Relaxed surfaces of FeSe2 (Pbca)

Miller indices refer to the conventional cell with roughly a = 5.7 Å, b = 5.8 Å, c = 11.5 Å. A slab's termination, or an adsorbate's site, needn't be the most stable one. Unless it was free, the lattice is the bulk crystal's, which may come from another functional.

A (212) slab (40 Fe and 80 Se atoms), relaxed in r2SCAN+rVV10:
120
Lattice="12.852 0 0 -2.5674 12.7516 0 0 0 25.5494" pbc="T T F"
Se 10.321 11.454 7.248
Se 2.274 8.506 7.276
Se 10.589 8.905 7.281
Fe 6.448 10.097 7.277
Se 7.428 8.111 7.453
Se 8.107 4.772 7.639
Se 2.204 1.118 7.789
Se -0.537 6.109 7.763
Se 0.361 10.71 7.823
Se 0.474 2.779 7.91
Fe -0.068 8.407 7.941
Se 5.462 0.214 8.074
Fe 10.227 5.178 8.11
Se 4.818 3.501 8.151
Se 2.885 5.071 8.238
Se 9.867 1.336 8.356
Fe 2.613 10.656 8.386
Fe 7.605 1.057 8.522
Se 8.118 10.921 8.508
Fe 3.425 7.162 8.679
Se 4.839 10.078 8.847
Se 5.628 6.845 8.852
Fe 9.017 8.792 9.079
Fe -1.288 11.991 9.051
Fe 3.893 1.629 9.417
Fe 6.465 4.733 9.376
Se 10.567 3.454 9.59
Se 9.899 6.679 9.713
Se 7.39 2.695 10.017
Se 5.406 12.264 10.067
Se 12.578 0.58 10.198
Fe -0.003 2.983 10.177
Se 0.263 5.329 10.182
Se -0.326 8.48 10.217
Fe 7.737 12.563 10.189
Se 10.677 10.126 10.296
Se 2.331 2.993 10.541
Fe 2.626 5.361 10.585
Fe 5.106 8.432 10.571
Se 2.209 10.932 10.596
Se 0.364 12.603 10.602
Se 2.823 7.721 10.697
Se 7.452 8.718 10.841
Se 8.074 5.565 10.924
Se 5.508 1.606 11.209
Se 4.89 4.788 11.192
Fe 9.049 3.492 11.441
Fe -1.289 6.677 11.415
Fe 1.306 9.043 11.813
Fe 3.839 12.193 11.808
Se 9.931 1.326 11.957
Se 8.003 10.877 11.954
Se 5.411 6.922 12.341
Se 4.786 10.098 12.303
Se -0.336 3.127 12.549
Se 10.688 4.793 12.617
Fe 7.736 7.193 12.612
Fe 10.268 10.363 12.589
Se -2.301 12.701 12.584
Se 10.019 7.965 12.657
Se 2.848 2.388 12.893
Fe 5.131 3.16 12.938
Se 2.179 5.56 12.932
Se 0.352 7.227 13.001
Se -0.251 10.404 12.966
Fe 0.032 12.742 12.96
Se 8.081 0.255 13.247
Se 7.457 3.431 13.208
Se 2.937 9.028 13.593
Se 2.297 12.227 13.595
Fe 11.561 1.31 13.736
Fe 6.461 10.912 13.741
Fe 1.304 3.677 14.135
Fe 3.818 6.861 14.109
Se 7.359 8.747 14.341
Se 7.977 5.566 14.358
Se 4.794 4.789 14.625
Se 5.415 1.635 14.708
Se 10.044 2.633 14.853
Se 9.936 10.502 14.947
Fe 7.761 1.922 14.979
Fe 10.241 4.992 14.965
Se 10.536 7.36 15.008
Se 8.091 12.173 14.953
Se 2.19 0.227 15.253
Se 0.341 1.874 15.333
Se -0.248 5.024 15.367
Fe 0.018 7.37 15.372
Se 0.289 9.774 15.351
Fe 2.563 10.542 15.361
Se 5.477 7.658 15.532
Se 4.894 10.841 15.482
Se 2.968 3.674 15.837
Se 2.3 6.9 15.959
Fe 8.974 8.724 16.132
Fe 6.402 5.62 16.173
Fe 3.85 1.561 16.471
Fe -1.264 11.114 16.499
Se 8.029 0.275 16.703
Se 7.239 3.509 16.697
Fe 9.442 3.191 16.87
Fe 5.262 9.297 17.027
Se 2.181 12.184 17.041
Se 3 9.018 17.193
Fe 7.687 12.449 17.163
Se 9.983 5.282 17.312
Fe 2.64 5.175 17.439
Se 8.05 6.852 17.398
Se 7.405 10.139 17.475
Fe 0.084 1.946 17.609
Se -0.459 7.575 17.64
Se 9.939 12.395 17.727
Se 0.552 4.245 17.786
Se 10.663 9.235 17.76
Se 4.76 5.581 17.91
Se 5.439 2.243 18.097
Fe 6.42 0.257 18.272
Se 2.279 1.449 18.269
Se 10.594 1.847 18.273
Se -0.021 11.651 18.301

A (101) slab (16 Fe and 32 Se atoms), relaxed in r2SCAN+rVV10:
48
Lattice="5.8352 0 0 0 12.852 0 0 0 23.8699" pbc="T T F"
Se 1.122 7.429 6.973
Se 0.637 10.845 7.088
Se 1.252 2.225 7.635
Fe 4.866 6.501 7.606
Se 2.733 5.66 7.708
Fe 0.643 0.08 7.815
Se 4.344 0.235 8.322
Se 3.212 9.951 8.305
Fe 1.004 9.117 8.712
Fe 5 2.414 8.771
Se 5.617 4.863 9.003
Se 4.724 8.17 9.106
Se 2.691 2.856 9.6
Se 1.686 12.53 9.773
Fe 1.963 5.151 9.935
Fe 3.803 11.544 10.029
Se 1.779 7.481 10.287
Se 0.223 10.673 10.395
Se 4.064 5.405 10.915
Se 5.584 2.173 10.965
Fe 1.931 1.338 11.35
Fe 3.889 7.759 11.286
Se 4.044 0.343 11.704
Se 3.174 10.006 11.666
Se 1.126 4.814 12.166
Se 0.256 8.004 12.204
Fe 4.849 3.819 12.52
Fe 0.971 10.251 12.583
Se 2.666 2.984 12.905
Se 1.147 12.605 12.955
Se 3.141 7.336 13.474
Se 4.696 10.529 13.583
Fe 0.885 6.466 13.841
Fe 4.88 0.007 13.934
Se 4.604 5.48 14.097
Se 5.608 2.301 14.27
Se 1.807 9.839 14.764
Se 2.699 0.294 14.867
Fe 2.083 2.744 15.099
Fe 3.922 8.892 15.158
Se 1.427 4.923 15.548
Se 0.294 8.058 15.565
Fe 3.56 5.078 16.055
Se 4.17 2.932 16.235
Se 5.651 12.349 16.162
Fe 1.949 11.509 16.264
Se 3.555 7.165 16.782
Se 4.04 10.581 16.897

A (214) slab (48 Fe and 96 Se atoms), relaxed in r2SCAN+rVV10:
144
Lattice="13.0075 0 0 5.0733 15.4409 0 0 0 25.3927" pbc="T T F"
Se 5.447 11.473 7.013
Se 12.937 14.916 7.053
Se 11.047 13.503 7.242
Se 8.646 5.568 7.309
Se 6.128 5.399 7.385
Se 16.603 14.155 7.447
Se 7.66 13.5 7.601
Se 8.294 2.598 7.844
Se 12.174 2.291 7.936
Se 8.114 7.922 7.864
Se 11.366 8.649 7.853
Se 3.225 1.32 7.984
Fe 14.823 6.401 8.014
Se 11.643 4.671 8.311
Se 15.345 12.221 8.285
Fe 5.944 3.348 8.449
Se 1.898 4.268 8.413
Fe 5.47 13.379 8.447
Fe 9.425 14.761 8.366
Se 12.664 10.724 8.605
Se 9.328 10.855 8.608
Fe 5.999 7.402 8.684
Fe 7.095 11.509 8.664
Fe 1.279 1.955 8.791
Se 3.641 7.216 8.951
Fe 4.372 11.141 8.954
Fe 8.144 0.469 9.142
Se 5.933 1.042 9.057
Se 13.349 7.539 9.126
Fe 9.362 4.451 9.177
Fe 10.997 12.428 9.371
Se 15.467 15.325 9.404
Fe 9.766 8.613 9.471
Se 5.738 15.354 9.488
Se 6.109 9.589 9.67
Se 4.008 4.013 9.811
Se 15.954 9.591 9.841
Fe 13.33 5.31 9.982
Fe 12.011 1.424 10.101
Se 7.231 4.105 10.061
Se 12.794 13.857 10.122
Se 9.668 6.424 10.385
Fe 13.68 9.477 10.412
Se 9.499 13.893 10.383
Fe 15.025 13.242 10.515
Se 6.465 6.395 10.578
Se 4.287 12.584 10.669
Se 10.372 3 10.815
Se 13.717 2.998 10.815
Se 7.506 12.447 10.75
Fe 4.23 6.068 11.026
Fe 2.965 2.263 11.1
Se 11.454 9.108 11.097
Se 8.258 9.087 11.181
Se 8.401 1.527 11.276
Se 5.162 1.512 11.388
Fe 4.568 10.235 11.401
Fe 5.923 14.075 11.484
Se 10.74 11.381 11.647
Se 11.667 5.858 11.7
Se 14.907 5.854 11.684
Se 14.04 11.411 11.656
Se 2.498 0.193 12.102
Fe 6.818 3.1 12.097
Fe 8.109 6.939 12.131
Se 12.264 0.253 12.184
Se 4.413 8.085 12.319
Se 14.202 8.175 12.343
Fe 8.474 11.085 12.402
Se 12.058 14.235 12.51
Fe 9.761 14.905 12.455
Se 15.317 14.275 12.591
Se 5.138 4.647 12.802
Fe 10.695 4.017 12.938
Se 8.397 4.687 12.883
Fe 11.981 7.837 12.991
Se 6.254 10.746 13.05
Se 16.042 10.837 13.073
Se 3.119 3.228 13.209
Fe 8.564 0.381 13.296
Se 12.884 3.288 13.29
Fe 12.346 11.983 13.262
Se 6.416 7.511 13.737
Se 9.715 7.541 13.745
Se 5.548 13.068 13.709
Se 8.788 13.064 13.693
Fe 14.533 4.847 13.908
Se 10.22 1.969 14.004
Fe 2.88 8.687 13.992
Se 6.981 1.954 14.116
Se 12.198 9.835 14.212
Fe 12.417 1.218 14.293
Se 9.001 9.813 14.296
Fe 16.225 12.854 14.367
Se 1.665 0.482 14.578
Se 5.01 0.481 14.578
Se 12.949 6.475 14.643
Se 3.161 6.337 14.724
Se 13.991 12.527 14.815
Fe 5.431 5.68 14.877
Se 10.957 5.029 15.01
Fe 6.776 9.445 14.981
Se 10.788 12.497 15.008
Fe 3.371 2.057 15.292
Se 7.661 5.065 15.271
Se 13.224 14.817 15.331
Fe 7.126 13.612 15.41
Se 4.501 9.331 15.552
Se 16.447 14.909 15.582
Se 14.347 9.333 15.723
Se 1.71 3.568 15.904
Fe 10.69 10.309 15.921
Se 4.988 3.597 15.989
Fe 9.458 6.494 16.022
Fe 11.093 14.471 16.216
Se 9.449 2.439 16.335
Fe 7.238 3.012 16.251
Se 7.107 11.383 16.266
Fe 3.075 7.781 16.438
Se 16.815 11.706 16.442
Fe 1.096 1.526 16.602
Fe 13.36 7.413 16.728
Fe 14.456 11.52 16.709
Se 11.128 8.067 16.785
Se 7.792 8.198 16.788
Fe 9.438 0.133 16.944
Fe 1.978 5.543 16.945
Fe 11.03 4.161 17.027
Se 5.55 14.653 16.98
Se 5.11 6.701 17.108
Se 8.813 14.251 17.082
Se 12.157 2.161 17.409
Fe 5.633 12.521 17.379
Se 7.088 0.883 17.549
Se 3.208 1.19 17.457
Se 9.089 10.273 17.54
Se 12.342 11 17.529
Se 12.795 5.422 17.791
Se 3.852 4.767 17.945
Se 14.328 13.523 18.007
Se 11.81 13.354 18.084
Se 9.408 5.419 18.15
Se 7.518 4.005 18.34
Se 15.008 7.449 18.38
